Relaxed surfaces of Ca7Sb3N2 (I4/mmm)

Miller indices refer to the conventional cell with roughly a = 4.8 Å, c = 25.8 Å. A slab's termination, or an adsorbate's site, needn't be the most stable one. Unless it was free, the lattice is the bulk crystal's, which may come from another functional.

A (001) slab (7 Ca, 2 N and 3 Sb atoms), relaxed in r2SCAN+rVV10:
12
Lattice="4.7894 0 0 0 4.7894 0 0 0 24.9256" pbc="T T F"
Ca 0 0 7.597
Sb 2.395 2.395 7.772
N 0 0 10.01
Ca 2.395 0 10.018
Ca 0 2.395 10.018
Ca 0 0 12.463
Sb 2.395 2.395 12.463
N 0 0 14.916
Ca 2.395 0 14.908
Ca 0 2.395 14.908
Sb 2.395 2.395 17.154
Ca 0 0 17.329
